Relaxed structures: Zr2NiGe2

Films of Zr2NiGe2 were cut with (001) or (010) faces. Each has the bulk's composition, and bare surfaces. Indices refer to the conventional cell of the ordered crystal (C2/m). The in-plane lattice was held at the bulk's, and all atoms relaxed.

Zr2NiGe2 (C2/m), relaxed in r2SCAN+rVV10:
{"group": "C2/m", "cell": {"a": 9.871, "b": 3.949, "c": 9.664, "beta": 117.49}, "sites": [["Ge", "4i", 0.0266, 0.5, 0.3807], ["Ge", "4i", 0.1516, 0.5, 0.0626], ["Ni", "4i", 0.2164, 0.5, 0.844], ["Zr", "4i", 0.0015, 0, 0.173], ["Zr", "4i", 0.1863, 0, 0.6054]]}

The (001) surface of Zr2NiGe2 (C2/m), 8.5 Å film, relaxed in r2SCAN:
10
Lattice="3.9586 0 0 -1.9793 4.9498 0 0 0 19.7294" pbc="T T F"
Ge 1.979 2.914 6.462
Zr 0 0.965 6.619
Zr 0 3.707 8.343
Ni 1.979 1.609 8.518
Ge 0 0.722 9.348
Ge 1.979 3.244 10.381
Ni 0 2.357 11.211
Zr 1.979 0.259 11.387
Zr 1.979 3.001 13.11
Ge 0 1.053 13.267

The (001) surface of Zr2NiGe2 (C2/m), 8.5 Å film, relaxed in PBEsol:
10
Lattice="3.9324 0 0 -1.9662 4.9153 0 0 0 19.7294" pbc="T T F"
Ge 1.966 2.9 6.481
Zr 0 0.942 6.644
Zr 0 3.692 8.35
Ni 1.966 1.608 8.523
Ge 0 0.72 9.358
Ge 1.966 3.218 10.371
Ni 0 2.331 11.206
Zr 1.966 0.246 11.379
Zr 1.966 2.996 13.085
Ge 0 1.038 13.248

The (001) surface of Zr2NiGe2 (C2/m), 8.5 Å film, relaxed in r2SCAN+rVV10:
10
Lattice="3.9486 0 0 -1.9743 4.9358 0 0 0 19.7294" pbc="T T F"
Ge 1.974 2.909 6.468
Zr 0 0.956 6.621
Zr 0 3.697 8.348
Ni 1.974 1.606 8.52
Ge 0 0.721 9.35
Ge 1.974 3.234 10.379
Ni 0 2.349 11.209
Zr 1.974 0.258 11.382
Zr 1.974 2.999 13.108
Ge 0 1.046 13.261

The (010) surface of Zr2NiGe2 (C2/m), 7.9 Å film, relaxed in r2SCAN:
40
Lattice="9.6946 -0.003 0 -4.5693 8.7819 0 0 0 18.8951" pbc="T T F"
Ge -0.127 1.5 6.268
Ge 5.253 7.279 6.268
Ge 3.606 0.136 6.414
Ge 1.519 8.643 6.414
Ni 7.214 2.011 6.517
Ni -2.089 6.768 6.517
Zr -0.65 4.312 6.603
Zr 5.775 4.467 6.603
Zr 2.339 2.734 6.73
Zr 2.786 6.045 6.73
Zr 1.632 0.007 8.308
Zr 3.493 8.772 8.308
Zr 5.014 1.636 8.429
Zr 0.111 7.143 8.429
Ni 0.161 2.513 8.457
Ge 7.45 3.078 8.514
Ge 3.872 4.152 8.548
Ge 1.254 4.627 8.548
Ge -2.325 5.7 8.514
Ni 4.964 6.266 8.457
Ge 3.538 0.236 10.347
Ge 1.587 8.543 10.347
Ge -0.04 1.31 10.381
Ni 7.249 1.875 10.439
Ni -2.124 6.904 10.439
Ge 5.165 7.469 10.381
Zr 2.396 2.752 10.466
Zr 2.73 6.027 10.466
Zr -0.653 4.398 10.587
Zr 5.778 4.381 10.587
Zr 5.071 1.654 12.165
Zr 0.054 7.125 12.165
Zr 8.06 0.076 12.292
Zr -2.935 8.703 12.292
Ni 0.196 2.377 12.378
Ni 4.929 6.402 12.378
Ge 3.804 4.252 12.482
Ge 1.322 4.527 12.482
Ge 7.537 2.888 12.627
Ge -2.412 5.891 12.627

The (010) surface of Zr2NiGe2 (C2/m), 7.9 Å film, relaxed in PBEsol:
40
Lattice="9.6097 0.0015 0 -4.5252 8.7271 0 0 0 18.8951" pbc="T T F"
Ge -0.122 1.484 6.281
Ge 5.206 7.244 6.281
Ge 3.558 0.15 6.425
Ge 1.526 8.579 6.425
Ni 7.143 1.995 6.52
Ni -2.059 6.734 6.52
Zr -0.636 4.307 6.626
Zr 5.72 4.421 6.626
Zr 2.329 2.726 6.764
Zr 2.755 6.003 6.764
Zr 1.611 0.006 8.323
Zr 3.473 8.722 8.323
Zr 4.974 1.631 8.421
Zr 0.11 7.098 8.421
Ni 0.17 2.493 8.457
Ge 7.39 3.062 8.514
Ge -2.305 5.667 8.514
Ni 4.915 6.236 8.457
Ge 3.839 4.127 8.573
Ge 1.245 4.601 8.573
Ge 3.508 0.238 10.322
Ge 1.577 8.491 10.322
Ge -0.043 1.303 10.381
Ni 7.177 1.872 10.438
Ni -2.093 6.856 10.438
Ge 5.127 7.425 10.381
Zr 2.373 2.734 10.474
Zr 2.711 5.994 10.474
Zr -0.651 4.37 10.572
Zr 5.736 4.359 10.572
Zr 5.018 1.64 12.131
Zr 0.067 7.089 12.131
Zr 7.983 0.058 12.269
Zr -2.898 8.671 12.269
Ni 0.204 2.37 12.375
Ni 4.881 6.358 12.375
Ge 3.789 4.215 12.47
Ge 1.296 4.513 12.47
Ge 7.469 2.881 12.614
Ge -2.384 5.848 12.614

The (010) surface of Zr2NiGe2 (C2/m), 7.9 Å film, relaxed in r2SCAN+rVV10:
40
Lattice="9.6642 -0.0029 0 -4.555 8.758 0 0 0 18.8951" pbc="T T F"
Ge -0.127 1.486 6.27
Ge 5.236 7.269 6.27
Ge 3.592 0.135 6.417
Ge 1.517 8.62 6.417
Ni 7.19 2.008 6.521
Ni -2.08 6.747 6.521
Zr -0.645 4.304 6.601
Zr 5.754 4.451 6.601
Zr 2.339 2.727 6.729
Zr 2.771 6.028 6.729
Zr 1.628 0.006 8.317
Zr 3.481 8.749 8.317
Zr 4.998 1.632 8.432
Zr 0.112 7.123 8.432
Ni 0.16 2.501 8.454
Ge 7.427 3.071 8.515
Ge 3.859 4.144 8.549
Ge 1.25 4.611 8.549
Ge -2.318 5.684 8.515
Ni 4.949 6.254 8.454
Ge 3.527 0.232 10.346
Ge 1.582 8.523 10.346
Ge -0.041 1.305 10.38
Ni 7.226 1.875 10.441
Ni -2.117 6.88 10.441
Ge 5.15 7.45 10.38
Zr 2.389 2.744 10.463
Zr 2.72 6.011 10.463
Zr -0.649 4.385 10.579
Zr 5.758 4.37 10.579
Zr 5.048 1.649 12.166
Zr 0.061 7.106 12.166
Zr 8.032 0.072 12.294
Zr -2.922 8.683 12.294
Ni 0.197 2.368 12.374
Ni 4.912 6.387 12.374
Ge 3.794 4.241 12.478
Ge 1.315 4.514 12.478
Ge 7.514 2.89 12.625
Ge -2.404 5.865 12.625
